Relaxed structures: Ca2Pd3Ag

One point defect at a time was put into Ca2Pd3Ag: Pd vacancy; Ag-on-Pd antisite; Ag vacancy. The perfect cell has 24 atoms. Its lattice was held, and the atoms relaxed.

Ca2Pd3Ag (R-3m), relaxed in PBEsol (VASP):
{"group": "R-3m", "cell": {"a": 5.471, "c": 13.157}, "sites": [["Ag", "3a", 0, 0, 0], ["Ca", "6c", 0, 0, 0.3762], ["Pd", "9d", 0, 0.5, 0.5]]}

A neutral Pd vacancy in Ca2Pd3Ag (R-3m), 24-atom cell, relaxed in r2SCAN (our DFT code):
{"group": "C2/m", "cell": {"a": 10.885, "b": 11.056, "c": 7.757, "beta": 91.27}, "sites": [["Ag", "4h", 0, 0.2491, 0.5], ["Ag", "4i", 0.2426, 0.5, 0.0012], ["Ca", "4i", 0.1247, 0.5, 0.3768], ["Ca", "4i", 0.126, 0, 0.3773], ["Ca", "8j", 0.1252, 0.247, 0.1239], ["Pd", "2a", 0, 0, 0], ["Pd", "4f", 0.25, 0.25, 0.5], ["Pd", "8j", 0.1243, 0.376, 0.7494], ["Pd", "8j", 0.1269, 0.1253, 0.7528]]}

A neutral Pd vacancy in Ca2Pd3Ag (R-3m), 24-atom cell, relaxed in PBEsol (VASP):
{"group": "C2/m", "cell": {"a": 10.81, "b": 10.942, "c": 7.691, "beta": 90.99}, "sites": [["Ag", "4h", 0, 0.2493, 0.5], ["Ag", "4i", 0.2432, 0.5, 0.001], ["Ca", "4i", 0.1255, 0.5, 0.3779], ["Ca", "4i", 0.126, 0, 0.377], ["Ca", "8j", 0.1249, 0.2474, 0.1237], ["Pd", "2a", 0, 0, 0], ["Pd", "4f", 0.25, 0.25, 0.5], ["Pd", "8j", 0.1245, 0.3761, 0.7495], ["Pd", "8j", 0.1268, 0.1253, 0.7526]]}

A neutral Ag-on-Pd antisite in Ca2Pd3Ag (R-3m), 24-atom cell, relaxed in r2SCAN (our DFT code):
{"group": "C2/m", "cell": {"a": 10.885, "b": 11.056, "c": 7.757, "beta": 91.27}, "sites": [["Ag", "2b", 0, 0.5, 0], ["Ag", "4h", 0, 0.2503, 0.5], ["Ag", "4i", 0.2493, 0, 0.9995], ["Ca", "4i", 0.1236, 0, 0.3763], ["Ca", "4i", 0.1288, 0.5, 0.3826], ["Ca", "8j", 0.1255, 0.2464, 0.1263], ["Pd", "2a", 0, 0, 0], ["Pd", "4f", 0.25, 0.25, 0.5], ["Pd", "8j", 0.1249, 0.3743, 0.7501], ["Pd", "8j", 0.1251, 0.1251, 0.7499]]}

A neutral Ag-on-Pd antisite in Ca2Pd3Ag (R-3m), 24-atom cell, relaxed in PBEsol (VASP):
{"group": "C2/m", "cell": {"a": 10.81, "b": 10.942, "c": 7.691, "beta": 90.99}, "sites": [["Ag", "2b", 0, 0.5, 0], ["Ag", "4h", 0, 0.2503, 0.5], ["Ag", "4i", 0.2492, 0, 0.9996], ["Ca", "4i", 0.1242, 0, 0.3768], ["Ca", "4i", 0.1287, 0.5, 0.3821], ["Ca", "8j", 0.1251, 0.2466, 0.1258], ["Pd", "2a", 0, 0, 0], ["Pd", "4f", 0.25, 0.25, 0.5], ["Pd", "8j", 0.1251, 0.1251, 0.75], ["Pd", "8j", 0.1252, 0.3743, 0.7499]]}

A neutral Ag vacancy in Ca2Pd3Ag (R-3m), 24-atom cell, relaxed in r2SCAN (our DFT code):
{"group": "R-3m", "cell": {"a": 11.056, "c": 13.225}, "sites": [["Ag", "9e", 0, 0.5, 0], ["Ca", "6c", 0, 0, 0.375], ["Ca", "18h", 0.0046, 0.5023, 0.6236], ["Pd", "18g", 0, 0.2515, 0.5], ["Pd", "18h", 0.0819, 0.1639, 0.1642]]}

A neutral Ag vacancy in Ca2Pd3Ag (R-3m), 24-atom cell, relaxed in PBEsol (VASP):
{"group": "R-3m", "cell": {"a": 10.942, "c": 13.157}, "sites": [["Ag", "9e", 0, 0.5, 0], ["Ca", "6c", 0, 0, 0.3753], ["Ca", "18h", 0.0041, 0.502, 0.6234], ["Pd", "18g", 0, 0.2514, 0.5], ["Pd", "18h", 0.082, 0.164, 0.1645]]}
